Relaxed structures from a DFT study of Sb substituting for Si at the Σ5 (310)[001] symmetric tilt grain boundary in fluorite NiSi2

They can include metastable forms and reference structures, such as a clean host or a free molecule. Learned potentials proposed many of the starting structures, and made any amorphous part.

A periodic cell (Ni56SbSi111), relaxed in r2SCAN with the first 26 atoms held:
168
Lattice="5.3861 8.5162 0 -5.3861 8.5162 0 0 0 24.5604" pbc="T T T"
Ni -2.555 5.174 0.981
Ni 2.831 5.174 0.981
Si -3.897 9 1.099
Si 1.489 9.001 1.099
Si -1.43 9.138 1.162
Si 3.956 9.138 1.162
Ni 0.074 2.162 1.95
Ni 0.074 10.678 1.95
Ni -0.148 6.167 22.592
Ni -0.148 14.683 22.592
Si -3.992 10.443 22.722
Si 1.394 10.443 22.722
Si -1.388 10.543 22.737
Si 3.998 10.544 22.737
Si -1.474 4.523 23.595
Si -1.474 13.039 23.595
Si 1.407 4.787 23.678
Ni -2.56 8.873 23.684
Ni 2.826 8.874 23.684
Si 1.407 13.303 23.678
Ni -4.142 7.049 24.383
Si -1.248 7.027 24.362
Ni 1.244 7.049 24.383
Si 4.138 7.027 24.362
Si 0.133 2.947 24.469
Si 0.133 11.463 24.469
Si -3.951 6.647 2.026
Si 1.435 6.648 2.026
Si -1.298 6.663 2.135
Si 4.088 6.663 2.136
Si -1.29 3.992 2.624
Si 1.469 3.998 2.63
Si -1.29 12.508 2.624
Si 1.469 12.514 2.631
Ni -2.606 8.312 3.016
Ni 2.779 8.313 3.017
Ni 0.086 5.718 3.642
Ni 0.087 14.235 3.643
Si -3.969 10.016 3.68
Si -1.247 10.018 3.708
Si 1.415 10.014 3.682
Si 4.14 10.019 3.708
Ni -2.609 11.724 4.488
Ni 2.775 11.724 4.491
Si -3.979 7.414 4.574
Si -1.241 7.432 4.615
Si 1.405 7.414 4.573
Si 4.147 7.433 4.614
Si -1.272 4.876 5.308
Si 1.437 4.872 5.305
Si -1.271 13.392 5.309
Si 1.436 13.39 5.308
Ni 0.102 0.62 5.417
Ni 0.097 9.133 5.419
Si -1.273 2.314 6.188
Si 1.462 2.316 6.192
Ni 2.763 6.556 6.246
Si -1.272 10.833 6.189
Si 1.456 10.831 6.192
Ni -2.622 6.557 6.25
Ni 0.086 4.016 6.976
Ni 0.085 12.533 6.979
Si -3.957 8.266 7.094
Si -1.262 8.263 7.093
Si 1.425 8.259 7.093
Si 4.124 8.264 7.086
Si -1.258 5.68 7.891
Si 1.406 5.688 7.893
Ni -2.576 9.95 7.903
Ni 2.8 9.941 7.895
Si -1.261 14.196 7.89
Si 1.404 14.204 7.894
Si 1.446 3.147 8.665
Si -1.256 3.156 8.677
Si -1.241 11.672 8.698
Si 1.452 11.666 8.664
Ni 0.046 15.907 8.744
Ni 0.048 7.386 8.754
Ni -2.603 4.811 9.532
Ni 2.779 4.811 9.532
Si -3.963 9.089 9.572
Si 1.425 9.083 9.577
Si -1.294 9.125 9.775
Si 4.072 9.112 9.771
Ni 0.128 2.336 10.267
Ni 0.167 10.867 10.29
Si -3.976 6.497 10.41
Si 1.393 6.484 10.436
Si -1.381 6.583 10.42
Si 3.999 6.584 10.414
Si 1.454 3.975 11.246
Si 1.492 12.502 11.293
Si -1.395 3.735 11.365
Ni -2.809 8.166 11.363
Ni 2.57 8.15 11.382
Si -1.395 12.245 11.364
Si -4.191 9.979 12.055
Ni -1.198 9.954 12.067
Si 1.267 9.995 12.064
Ni 4.132 9.99 12.074
Si -0.073 14.121 12.138
Si -0.113 5.565 12.167
Ni -2.9 11.709 13.107
Ni 2.58 11.851 13.233
Si -1.474 7.988 13.341
Si -3.91 7.925 13.416
Si 1.451 7.879 13.432
Si 3.91 8.051 13.356
Ni -0.076 6.345 14.214
Ni 0 14.966 14.181
Si -1.416 10.278 14.271
Si 3.958 10.377 14.294
Si -4.096 10.333 14.418
Si 1.309 10.369 14.403
Sb -1.502 13.051 14.768
Si -1.466 4.507 14.92
Si 1.155 4.494 14.923
Si 1.388 13.058 14.893
Ni -2.761 8.708 15.308
Ni 2.609 8.723 15.291
Ni -0.095 2.765 15.945
Si -4.12 7.016 16.008
Si -1.396 7.012 15.974
Si 1.236 7.023 15.996
Si 4.008 7.092 16.002
Ni -0.061 11.258 15.95
Ni -2.756 5.3 16.792
Ni 2.587 5.334 16.831
Si -4.124 9.593 16.914
Si -1.407 9.612 16.877
Si 1.257 9.585 16.91
Si 3.977 9.608 16.876
Si -1.43 3.628 17.62
Si 1.269 3.63 17.616
Si -1.432 12.143 17.648
Si 1.281 12.146 17.608
Ni -0.099 7.897 17.723
Ni -0.078 16.419 17.737
Si -1.45 6.195 18.499
Si 1.268 6.208 18.509
Si -1.447 14.719 18.505
Si 1.289 14.712 18.493
Ni -2.761 10.468 18.562
Ni 2.628 10.462 18.557
Ni -0.08 4.493 19.285
Ni -0.068 13.015 19.284
Si -4.114 8.765 19.407
Si -1.421 8.765 19.402
Si 1.265 8.761 19.396
Si 3.969 8.764 19.407
Si -1.401 2.821 20.204
Si 1.267 2.833 20.202
Ni -2.798 7.077 20.212
Ni 2.585 7.082 20.216
Si -1.396 11.342 20.203
Si 1.271 11.348 20.199
Si -1.44 5.36 20.974
Si 1.25 5.353 21
Si -1.438 13.878 20.971
Si 1.253 13.87 21.001
Ni -0.04 1.127 21.063
Ni -0.04 9.643 21.057
Ni -2.771 12.219 21.84
Ni 2.614 12.217 21.842
Si -1.415 7.944 21.881
Si 3.97 7.944 21.883
Si -4.076 7.906 22.086
Si 1.31 7.908 22.088

A periodic cell (Ni56SbSi111), relaxed in r2SCAN with the first 26 atoms held:
168
Lattice="5.3861 8.5162 0 -5.3861 8.5162 0 0 0 24.5604" pbc="T T T"
Ni -2.555 5.174 0.981
Ni 2.831 5.174 0.981
Si -3.897 9 1.099
Si 1.489 9.001 1.099
Si -1.43 9.138 1.162
Si 3.956 9.138 1.162
Ni 0.074 2.162 1.95
Ni 0.074 10.678 1.95
Ni -0.148 6.167 22.592
Ni -0.148 14.683 22.592
Si -3.992 10.443 22.722
Si 1.394 10.443 22.722
Si -1.388 10.543 22.737
Si 3.998 10.544 22.737
Si -1.474 4.523 23.595
Si -1.474 13.039 23.595
Si 1.407 4.787 23.678
Ni -2.56 8.873 23.684
Ni 2.826 8.874 23.684
Si 1.407 13.303 23.678
Ni -4.142 7.049 24.383
Si -1.248 7.027 24.362
Ni 1.244 7.049 24.383
Si 4.138 7.027 24.362
Si 0.133 2.947 24.469
Si 0.133 11.463 24.469
Si -3.954 6.646 2.025
Si 1.433 6.646 2.026
Si -1.301 6.664 2.135
Si 4.085 6.665 2.135
Si -1.294 3.991 2.623
Si 1.465 3.998 2.63
Si -1.294 12.507 2.624
Si 1.466 12.513 2.629
Ni -2.611 8.312 3.015
Ni 2.777 8.313 3.016
Ni 0.081 5.718 3.641
Ni 0.082 14.234 3.641
Si -3.975 10.012 3.682
Si -1.253 10.019 3.705
Si 1.41 10.013 3.681
Si 4.137 10.018 3.708
Ni -2.618 11.722 4.488
Ni 2.77 11.722 4.489
Si -3.985 7.413 4.572
Si -1.249 7.43 4.614
Si 1.398 7.415 4.57
Si 4.141 7.431 4.613
Si -1.279 4.876 5.305
Si 1.427 4.87 5.305
Si -1.28 13.391 5.304
Si 1.429 13.387 5.306
Ni 0.096 0.615 5.421
Ni 0.088 9.133 5.414
Si -1.28 2.311 6.186
Si 1.451 2.314 6.193
Ni -2.632 6.554 6.249
Ni 2.755 6.554 6.242
Si -1.284 10.829 6.187
Si 1.447 10.829 6.187
Ni 0.074 4.014 6.975
Ni 0.073 12.531 6.973
Si -3.967 8.259 7.099
Si -1.272 8.264 7.088
Si 1.415 8.257 7.087
Si 4.116 8.257 7.088
Si -1.272 5.676 7.89
Si 1.394 5.688 7.888
Ni -2.589 9.945 7.906
Ni 2.792 9.936 7.888
Si -1.273 14.193 7.886
Si 1.389 14.203 7.893
Si 1.432 3.144 8.666
Si -1.275 3.156 8.674
Ni 0.038 7.386 8.745
Si -1.254 11.669 8.69
Si 1.442 11.661 8.652
Ni 0.032 15.899 8.755
Ni -2.628 4.807 9.528
Ni 2.766 4.809 9.524
Si -3.98 9.087 9.571
Si 1.419 9.076 9.57
Si -1.306 9.119 9.779
Si 4.059 9.107 9.767
Ni 0.104 2.34 10.264
Ni 0.161 10.858 10.273
Si -4.013 6.48 10.436
Si 1.382 6.485 10.431
Si -1.417 6.593 10.39
Si 3.99 6.571 10.425
Si 1.434 3.977 11.24
Si -1.399 12.229 11.333
Si 1.466 12.505 11.287
Si -1.419 3.728 11.374
Ni 2.566 8.146 11.382
Ni -2.839 8.158 11.369
Si -4.207 9.954 12.031
Si -0.177 5.605 12.138
Ni -1.177 9.941 12.069
Si 1.269 10.005 12.052
Ni 4.131 9.973 12.08
Si -0.136 14.068 12.174
Ni -2.842 11.642 13.03
Ni 2.547 11.837 13.229
Si -1.496 8.046 13.342
Si -3.937 7.862 13.429
Si 1.434 7.927 13.429
Si 3.9 8.014 13.367
Ni -0.122 6.441 14.181
Ni -0.047 14.859 14.219
Si -1.416 10.375 14.286
Si 3.958 10.378 14.291
Si -4.115 10.233 14.376
Si 1.302 10.357 14.405
Sb 1.371 4.527 14.745
Si -1.535 4.52 14.902
Si 1.323 13.027 14.911
Si -1.295 13.041 14.999
Ni -2.744 8.704 15.303
Ni 2.63 8.725 15.296
Ni -0.084 2.735 15.943
Ni -0.059 11.287 15.945
Si -4.121 7.011 16
Si -1.401 7.009 15.987
Si 4.01 7.037 15.977
Si 1.238 7.081 16.029
Ni -2.77 5.296 16.794
Ni 2.658 5.34 16.838
Si -4.11 9.594 16.911
Si -1.398 9.613 16.873
Si 1.263 9.593 16.914
Si 3.989 9.6 16.877
Si -1.418 3.628 17.604
Si 1.291 3.623 17.646
Si -1.411 12.149 17.624
Si 1.288 12.143 17.625
Ni -0.097 7.903 17.739
Ni -0.071 16.414 17.723
Si -1.451 6.194 18.499
Si 1.283 6.203 18.503
Si -1.428 14.728 18.521
Si 1.288 14.711 18.496
Ni -2.743 10.468 18.562
Ni 2.637 10.462 18.556
Ni -0.079 4.497 19.283
Ni -0.066 13.01 19.288
Si -4.107 8.765 19.398
Si -1.416 8.766 19.411
Si 1.271 8.763 19.404
Si 3.977 8.762 19.401
Si -1.395 2.824 20.202
Si 1.272 2.833 20.199
Ni -2.797 7.077 20.213
Ni 2.59 7.083 20.218
Si -1.39 11.341 20.208
Si 1.278 11.345 20.201
Si -1.438 5.359 20.973
Si 1.252 5.355 21
Si -1.437 13.876 20.974
Si 1.255 13.869 21.003
Ni -0.035 1.127 21.057
Ni -0.035 9.643 21.064
Ni -2.772 12.219 21.84
Ni 2.617 12.217 21.843
Si -1.414 7.943 21.882
Si 3.974 7.947 21.884
Si -4.075 7.906 22.086
Si 1.312 7.907 22.089

A periodic cell (Ni56SbSi111), relaxed in r2SCAN with the first 26 atoms held:
168
Lattice="5.3861 8.5162 0 -5.3861 8.5162 0 0 0 24.5604" pbc="T T T"
Ni -2.555 5.174 0.981
Ni 2.831 5.174 0.981
Si -3.897 9 1.099
Si 1.489 9.001 1.099
Si -1.43 9.138 1.162
Si 3.956 9.138 1.162
Ni 0.074 2.162 1.95
Ni 0.074 10.678 1.95
Ni -0.148 6.167 22.592
Ni -0.148 14.683 22.592
Si -3.992 10.443 22.722
Si 1.394 10.443 22.722
Si -1.388 10.543 22.737
Si 3.998 10.544 22.737
Si -1.474 4.523 23.595
Si -1.474 13.039 23.595
Si 1.407 4.787 23.678
Ni -2.56 8.873 23.684
Ni 2.826 8.874 23.684
Si 1.407 13.303 23.678
Ni -4.142 7.049 24.383
Si -1.248 7.027 24.362
Ni 1.244 7.049 24.383
Si 4.138 7.027 24.362
Si 0.133 2.947 24.469
Si 0.133 11.463 24.469
Si -3.954 6.645 2.026
Si 1.433 6.646 2.027
Si -1.299 6.662 2.137
Si 4.085 6.664 2.136
Si -1.293 3.991 2.624
Si 1.467 3.996 2.635
Si -1.294 12.505 2.626
Si 1.466 12.514 2.63
Ni -2.608 8.313 3.016
Ni 2.778 8.313 3.018
Ni 0.084 5.717 3.648
Ni 0.08 14.231 3.641
Si -3.974 10.013 3.686
Si -1.248 10.02 3.71
Si 1.412 10.014 3.683
Si 4.137 10.02 3.711
Ni -2.613 11.72 4.497
Ni 2.77 11.726 4.489
Si -3.989 7.414 4.57
Si -1.246 7.432 4.616
Si 1.403 7.414 4.576
Si 4.142 7.43 4.617
Si -1.276 4.873 5.313
Si 1.432 4.87 5.313
Si -1.275 13.391 5.312
Si 1.424 13.385 5.308
Ni 0.096 0.616 5.424
Ni 0.096 9.136 5.423
Si -1.277 2.317 6.188
Si 1.456 2.311 6.204
Ni -2.639 6.553 6.241
Si -1.281 10.827 6.201
Si 1.455 10.837 6.195
Ni 2.761 6.556 6.252
Ni 0.08 4.009 6.985
Ni 0.074 12.531 6.988
Si -3.969 8.258 7.104
Si -1.28 8.261 7.081
Si 1.425 8.263 7.094
Si 4.12 8.263 7.098
Si -1.274 5.674 7.876
Si 1.4 5.681 7.892
Ni -2.59 9.938 7.919
Ni 2.807 9.956 7.902
Si -1.272 14.194 7.903
Si 1.4 14.202 7.899
Si -1.222 3.14 8.722
Si 1.436 3.138 8.684
Ni 0.024 7.379 8.728
Si -1.255 11.667 8.706
Si 1.443 11.666 8.673
Ni 0.037 15.902 8.766
Ni -2.599 4.81 9.53
Ni 2.762 4.804 9.546
Si 1.377 9.093 9.534
Si -3.968 9.064 9.601
Si -1.303 9.123 9.782
Si 4.069 9.144 9.775
Ni 0.151 10.861 10.309
Ni 0.191 2.325 10.358
Si -3.993 6.488 10.44
Si 1.346 6.463 10.411
Si -1.363 6.564 10.416
Si 3.994 6.564 10.42
Si 1.478 4.013 11.332
Ni 2.475 8.152 11.291
Si 1.5 12.503 11.276
Si -1.398 3.788 11.355
Ni -2.772 8.112 11.389
Si -1.414 12.265 11.367
Si -3.87 10.069 12.035
Si 1.383 10.079 12.028
Ni 3.873 10.141 11.977
Ni -1.364 10.043 12.058
Si -0.111 5.576 12.203
Si -0.062 14.028 12.184
Sb 3.985 7.986 13.274
Ni -2.786 11.902 13.3
Ni 2.555 11.904 13.281
Si -3.871 7.843 13.441
Si 1.281 7.982 13.427
Si -1.447 8.071 13.385
Ni -0.078 6.352 14.249
Si -1.414 10.388 14.312
Si 3.96 10.472 14.303
Ni 0.026 14.745 14.288
Si -4.11 10.361 14.377
Si 1.283 10.373 14.4
Si -1.456 4.541 14.936
Si 1.314 4.534 14.924
Si -1.439 13.005 14.967
Si 1.332 12.99 14.971
Ni -2.767 8.737 15.301
Ni 2.607 8.736 15.313
Ni -0.069 2.812 15.934
Si -4.106 7.019 16.023
Si -1.408 7.022 15.988
Si 1.262 7.01 15.999
Si 3.999 6.995 16.025
Ni -0.069 11.285 15.961
Ni -2.757 5.305 16.807
Ni 2.624 5.306 16.799
Si -4.135 9.61 16.9
Si -1.397 9.605 16.879
Si 1.252 9.589 16.919
Si 3.996 9.623 16.864
Si -1.417 3.638 17.615
Si 1.285 3.637 17.612
Si 1.286 12.149 17.619
Si -1.422 12.15 17.613
Ni -0.089 7.883 17.724
Ni -0.08 16.418 17.726
Si -1.443 6.193 18.509
Si 1.285 6.194 18.498
Ni 2.638 10.47 18.55
Si -1.445 14.717 18.509
Si 1.287 14.715 18.501
Ni -2.755 10.47 18.55
Ni -0.069 4.49 19.286
Ni -0.074 13.013 19.281
Si -4.112 8.768 19.398
Si -1.417 8.764 19.399
Si 1.272 8.764 19.393
Si 3.972 8.768 19.402
Si -1.394 2.823 20.202
Si 1.275 2.83 20.2
Ni -2.797 7.082 20.213
Ni 2.589 7.083 20.211
Si -1.397 11.342 20.2
Si 1.274 11.349 20.196
Si -1.437 5.36 20.972
Si 1.254 5.355 21
Si -1.438 13.877 20.974
Si 1.253 13.871 21
Ni -0.036 1.126 21.061
Ni -0.037 9.644 21.054
Ni -2.77 12.218 21.841
Ni 2.615 12.218 21.84
Si -1.413 7.946 21.881
Si 3.972 7.945 21.881
Si -4.075 7.907 22.087
Si 1.31 7.907 22.086

A periodic cell (Ni56SbSi111), relaxed in r2SCAN with the first 26 atoms held:
168
Lattice="5.3861 8.5162 0 -5.3861 8.5162 0 0 0 24.5604" pbc="T T T"
Ni -2.555 5.174 0.981
Ni 2.831 5.174 0.981
Si -3.897 9 1.099
Si 1.489 9.001 1.099
Si -1.43 9.138 1.162
Si 3.956 9.138 1.162
Ni 0.074 2.162 1.95
Ni 0.074 10.678 1.95
Ni -0.148 6.167 22.592
Ni -0.148 14.683 22.592
Si -3.992 10.443 22.722
Si 1.394 10.443 22.722
Si -1.388 10.543 22.737
Si 3.998 10.544 22.737
Si -1.474 4.523 23.595
Si -1.474 13.039 23.595
Si 1.407 4.787 23.678
Ni -2.56 8.873 23.684
Ni 2.826 8.874 23.684
Si 1.407 13.303 23.678
Ni -4.142 7.049 24.383
Si -1.248 7.027 24.362
Ni 1.244 7.049 24.383
Si 4.138 7.027 24.362
Si 0.133 2.947 24.469
Si 0.133 11.463 24.469
Si -3.947 6.647 2.027
Si 1.442 6.648 2.027
Si -1.291 6.658 2.135
Si 4.094 6.66 2.135
Si -1.285 3.992 2.621
Si 1.475 3.993 2.632
Si -1.287 12.506 2.628
Si 1.475 12.513 2.628
Ni -2.597 8.311 3.016
Ni 2.789 8.311 3.018
Ni 0.098 5.713 3.641
Ni 0.092 14.232 3.645
Si -3.963 10.014 3.679
Si -1.238 10.016 3.715
Si 1.423 10.014 3.68
Si 4.151 10.015 3.712
Ni -2.605 11.718 4.498
Ni 2.786 11.724 4.483
Si -3.967 7.41 4.574
Si -1.223 7.43 4.611
Si 1.417 7.409 4.575
Si 4.157 7.432 4.617
Si -1.253 4.866 5.308
Si 1.445 4.87 5.312
Si -1.262 13.386 5.311
Si 1.447 13.384 5.306
Ni 0.119 0.617 5.424
Ni 0.115 9.131 5.425
Si -1.257 2.32 6.182
Ni -2.597 6.546 6.237
Si -3.908 10.825 6.212
Si -1.261 10.824 6.197
Si 1.476 10.832 6.19
Ni 2.774 6.555 6.253
Ni 0.097 4.011 6.99
Ni 0.094 12.522 6.978
Si -3.924 8.259 7.086
Si -1.245 8.253 7.092
Si 1.443 8.262 7.102
Si 4.141 8.26 7.089
Si -1.249 5.678 7.898
Si 1.425 5.678 7.901
Ni -2.551 9.934 7.925
Ni 2.829 9.957 7.894
Si -1.244 14.186 7.885
Si 1.434 14.188 7.876
Si -1.215 3.149 8.715
Si 1.473 3.143 8.676
Si -1.206 11.652 8.719
Si 1.455 11.66 8.668
Ni 0.09 15.888 8.72
Ni 0.057 7.384 8.762
Ni -2.6 4.807 9.536
Ni 2.808 4.794 9.542
Si -3.941 9.063 9.586
Si 1.435 9.087 9.556
Si 4.163 9.137 9.709
Si -1.28 9.123 9.814
Ni 0.207 2.331 10.324
Ni 0.202 10.854 10.348
Si -3.999 6.479 10.431
Si 1.43 6.481 10.411
Si 4.083 6.541 10.379
Si -1.367 6.58 10.431
Ni 2.735 8.154 11.224
Si -1.411 3.717 11.336
Si 1.501 4.019 11.32
Si 1.486 12.571 11.312
Ni -2.823 8.104 11.402
Si -1.395 12.248 11.39
Ni -1.427 10.032 12.035
Si -3.935 10.064 12.038
Si 1.619 10.182 11.965
Ni 4.035 10.059 12.058
Si -0.169 5.507 12.189
Si -0.122 14.075 12.207
Sb 1.372 7.82 13.29
Ni -2.816 11.883 13.306
Ni 2.6 11.918 13.298
Si -3.998 7.93 13.44
Si -1.555 8.008 13.399
Si 4.039 8.091 13.362
Ni -0.066 14.868 14.247
Ni -0.164 6.21 14.301
Si -1.408 10.363 14.29
Si 3.966 10.392 14.314
Si -4.123 10.362 14.4
Si 1.256 10.433 14.373
Si -1.475 13.044 14.938
Si 1.291 13.055 14.935
Si -1.491 4.466 14.989
Si 1.287 4.482 14.968
Ni -2.789 8.732 15.306
Ni 2.601 8.754 15.307
Ni -0.095 11.336 15.943
Ni -0.088 2.765 15.968
Si -4.141 7.015 16.011
Si -1.441 7.02 16.001
Si 1.223 7 16.048
Si 3.96 7.024 15.973
Ni -2.789 5.305 16.809
Ni 2.605 5.313 16.802
Si -4.147 9.589 16.919
Si -1.411 9.629 16.864
Si 1.226 9.611 16.898
Si 3.973 9.602 16.882
Si -1.44 3.636 17.62
Si 1.271 3.634 17.616
Si -1.441 12.163 17.616
Si 1.263 12.15 17.621
Ni -0.113 7.906 17.728
Ni -0.105 16.398 17.723
Si -1.464 6.2 18.506
Si 1.267 6.206 18.506
Ni 2.617 10.469 18.55
Si -1.461 14.709 18.505
Si 1.266 14.711 18.506
Ni -2.762 10.474 18.552
Ni -0.085 4.499 19.281
Ni -0.089 13.007 19.29
Si -4.126 8.764 19.39
Si -1.43 8.771 19.407
Si 1.258 8.766 19.394
Si 3.958 8.765 19.4
Si -1.405 2.824 20.199
Si 1.264 2.837 20.199
Ni -2.809 7.083 20.214
Ni 2.578 7.083 20.213
Si -1.406 11.337 20.205
Si 1.263 11.348 20.201
Si -1.445 5.364 20.974
Si 1.246 5.353 21
Si -1.447 13.88 20.975
Si 1.246 13.869 21
Ni -0.042 1.128 21.054
Ni -0.042 9.642 21.062
Ni -2.776 12.219 21.843
Ni 2.612 12.219 21.839
Si -1.419 7.943 21.88
Si 3.968 7.944 21.879
Si -4.08 7.909 22.088
Si 1.307 7.91 22.088

A periodic cell (Ni56SbSi111), relaxed in r2SCAN with the first 26 atoms held:
168
Lattice="5.3861 8.5162 0 -5.3861 8.5162 0 0 0 24.5604" pbc="T T T"
Ni -2.555 5.174 0.981
Ni 2.831 5.174 0.981
Si -3.897 9 1.099
Si 1.489 9.001 1.099
Si -1.43 9.138 1.162
Si 3.956 9.138 1.162
Ni 0.074 2.162 1.95
Ni 0.074 10.678 1.95
Ni -0.148 6.167 22.592
Ni -0.148 14.683 22.592
Si -3.992 10.443 22.722
Si 1.394 10.443 22.722
Si -1.388 10.543 22.737
Si 3.998 10.544 22.737
Si -1.474 4.523 23.595
Si -1.474 13.039 23.595
Si 1.407 4.787 23.678
Ni -2.56 8.873 23.684
Ni 2.826 8.874 23.684
Si 1.407 13.303 23.678
Ni -4.142 7.049 24.383
Si -1.248 7.027 24.362
Ni 1.244 7.049 24.383
Si 4.138 7.027 24.362
Si 0.133 2.947 24.469
Si 0.133 11.463 24.469
Si -3.951 6.645 2.025
Si 1.434 6.646 2.024
Si -1.296 6.661 2.133
Si 4.088 6.661 2.134
Si -1.294 3.987 2.623
Si 1.471 3.993 2.63
Si -1.29 12.504 2.621
Si 1.466 12.51 2.627
Ni -2.603 8.308 3.015
Ni 2.777 8.308 3.015
Ni 0.086 5.713 3.639
Ni 0.085 14.229 3.64
Si -3.969 10.01 3.674
Si -1.242 10.011 3.709
Si 1.409 10.006 3.681
Si 4.136 10.016 3.701
Ni -2.603 11.714 4.488
Ni 2.766 11.715 4.485
Si -3.98 7.407 4.568
Si -1.241 7.424 4.614
Si 1.404 7.407 4.572
Si 4.143 7.424 4.611
Si -1.278 4.865 5.296
Si 1.437 4.861 5.296
Si -1.27 13.383 5.305
Si 1.43 13.38 5.303
Ni 0.1 0.612 5.402
Ni 0.099 9.122 5.426
Si -1.282 2.298 6.178
Ni -2.626 6.546 6.245
Ni 2.76 6.545 6.248
Si -3.923 10.815 6.185
Si -1.274 10.819 6.192
Si 1.457 10.821 6.194
Ni 0.08 3.99 6.946
Ni 0.082 12.523 6.983
Si -1.265 8.249 7.094
Si 1.424 8.247 7.103
Si -3.961 8.261 7.082
Si 4.122 8.262 7.07
Si -1.252 5.656 7.869
Si 1.385 5.665 7.875
Ni -2.581 9.934 7.91
Ni 2.805 9.934 7.907
Si -1.27 14.179 7.887
Si 1.406 14.19 7.887
Si 1.426 3.13 8.649
Si -1.23 3.139 8.675
Si -1.249 11.664 8.69
Si 1.446 11.651 8.665
Ni 0.041 15.911 8.729
Ni 0.038 7.357 8.754
Ni -2.576 4.792 9.522
Ni 2.733 4.791 9.522
Si -3.962 9.082 9.588
Si 1.416 9.058 9.574
Si -1.311 9.09 9.781
Si 4.068 9.14 9.795
Ni 0.153 2.338 10.301
Si -3.906 6.524 10.332
Si 3.893 6.655 10.299
Ni 0.151 10.813 10.283
Si -1.371 6.57 10.439
Si 1.361 6.476 10.453
Si 1.616 12.347 11.245
Si 1.435 3.991 11.314
Si -1.547 12.053 11.303
Si -1.348 3.721 11.407
Ni -2.818 8.151 11.409
Ni 2.534 8.163 11.405
Ni -1.242 9.939 12.105
Si -4.154 9.987 12.087
Si 1.185 9.958 12.107
Ni 4.146 9.977 12.097
Si -0.132 5.583 12.216
Sb -0.161 14.002 12.152
Ni -2.857 11.837 13.272
Ni 2.595 11.871 13.292
Si -1.488 8.013 13.402
Si 3.893 8.07 13.424
Si -3.944 7.928 13.495
Si 1.451 7.877 13.467
Ni -0.06 6.352 14.253
Si -1.42 10.392 14.313
Si 3.968 10.391 14.322
Ni -0.066 14.903 14.334
Si -4.085 10.356 14.437
Si 1.314 10.39 14.431
Si -1.447 4.52 14.945
Si 1.294 4.518 14.933
Si -1.48 13.025 14.987
Si 1.323 13.04 14.978
Ni -2.746 8.733 15.33
Ni 2.606 8.737 15.325
Ni -0.074 2.788 15.953
Si -4.103 7.026 16.041
Si -1.395 7.019 15.993
Si 1.254 7.019 16.019
Si 3.954 7.03 16.017
Ni -0.078 11.314 15.951
Ni -2.748 5.311 16.813
Ni 2.6 5.308 16.813
Si -4.13 9.6 16.924
Si -1.387 9.623 16.89
Si 1.245 9.605 16.924
Si 3.989 9.618 16.885
Si -1.419 3.637 17.623
Si 1.275 3.634 17.627
Si -1.431 12.159 17.619
Si 1.286 12.158 17.619
Ni -0.088 7.896 17.732
Ni -0.09 16.412 17.73
Si -1.443 6.2 18.515
Si 1.276 6.199 18.51
Si -1.453 14.715 18.509
Si 1.286 14.716 18.506
Ni -2.753 10.474 18.562
Ni 2.631 10.474 18.56
Ni -0.076 4.494 19.295
Ni -0.075 13.015 19.281
Si -4.115 8.767 19.403
Si -1.418 8.768 19.407
Si 1.272 8.767 19.401
Si 3.967 8.769 19.407
Si -1.399 2.826 20.208
Si 1.272 2.835 20.205
Ni -2.8 7.084 20.218
Ni 2.587 7.084 20.217
Si -1.395 11.344 20.206
Si 1.269 11.352 20.202
Si -1.442 5.362 20.977
Si 1.254 5.355 21.005
Si -1.439 13.879 20.974
Si 1.251 13.872 21.001
Ni -0.038 1.129 21.061
Ni -0.037 9.644 21.061
Ni -2.77 12.22 21.844
Ni 2.612 12.22 21.844
Si -1.414 7.946 21.883
Si 3.972 7.946 21.884
Si -4.076 7.908 22.089
Si 1.31 7.908 22.089
